Relaxed crystal structures

Ti2CuH2 (I4/mmm), relaxed in r2SCAN:
{"group": "I4/mmm", "cell": {"a": 3.116, "c": 10.293}, "sites": [["Ti", "4e", 0, 0, 0.3556], ["Cu", "2a", 0, 0, 0], ["H", "4d", 0, 0.5, 0.25]]}

Ti2TcB2 (P4/mbm), relaxed in r2SCAN:
{"group": "P4/mbm", "cell": {"a": 5.92, "c": 3.158}, "sites": [["Tc", "2a", 0, 0, 0], ["Ti", "4h", 0.1816, 0.6816, 0.5], ["B", "4g", 0.393, 0.893, 0]]}

HfTiTcB2 (Pmc21), relaxed in r2SCAN:
{"group": "Pmc2_1", "cell": {"a": 3.267, "b": 6.075, "c": 6.061}, "sites": [["Tc", "2a", 0, 0.7589, 0], ["Hf", "2b", 0.5, 0.4308, 0.1803], ["Ti", "2b", 0.5, 0.0653, 0.8159], ["B", "2a", 0, 0.6571, 0.388], ["B", "2a", 0, 0.8657, 0.601]]}

TiVMoB2 (Pmc21), relaxed in r2SCAN:
{"group": "Pmc2_1", "cell": {"a": 3.094, "b": 5.933, "c": 5.918}, "sites": [["Mo", "2a", 0, 0.7451, 0], ["V", "2b", 0.5, 0.4307, 0.1805], ["Ti", "2b", 0.5, 0.0715, 0.8213], ["B", "2a", 0, 0.6376, 0.3949], ["B", "2a", 0, 0.8509, 0.6107]]}

TiNbMoB2 (Pmc21), relaxed in r2SCAN:
{"group": "Pmc2_1", "cell": {"a": 3.224, "b": 6.057, "c": 6.059}, "sites": [["Mo", "2a", 0, 0.7536, 0], ["Nb", "2b", 0.5, 0.4299, 0.1796], ["Ti", "2b", 0.5, 0.0685, 0.8185], ["B", "2a", 0, 0.6481, 0.3915], ["B", "2a", 0, 0.86, 0.6041]]}

ScTiRuB2 (Pmc21), relaxed in PBEsol:
{"group": "Pmc2_1", "cell": {"a": 3.243, "b": 5.988, "c": 5.925}, "sites": [["Ru", "2a", 0, 0.7593, 0], ["Sc", "2b", 0.5, 0.4315, 0.1798], ["Ti", "2b", 0.5, 0.0648, 0.8163], ["B", "2a", 0, 0.6604, 0.3858], ["B", "2a", 0, 0.8668, 0.6008]]}

Ti4MoRuB4 (P4/m), relaxed in r2SCAN:
{"group": "P4/m", "cell": {"a": 5.942, "c": 3.164}, "sites": [["Mo", "1a", 0, 0, 0], ["Ru", "1c", 0.5, 0.5, 0], ["Ti", "4k", 0.1812, 0.6803, 0.5], ["B", "4j", 0.3925, 0.8934, 0]]}

Ti2TcB2 (Cmmm), relaxed in r2SCAN:
{"group": "Cmmm", "cell": {"a": 3.07, "b": 11.414, "c": 3.173}, "sites": [["Tc", "2a", 0, 0, 0], ["B", "4i", 0, 0.2091, 0], ["Ti", "4j", 0, 0.365, 0.5]]}

Ti2TcB2 (Immm), relaxed in r2SCAN:
{"group": "Immm", "cell": {"a": 7.349, "b": 4.933, "c": 3.122}, "sites": [["Tc", "2a", 0, 0, 0], ["Ti", "4f", 0.2161, 0.5, 0], ["B", "4h", 0, 0.3256, 0.5]]}
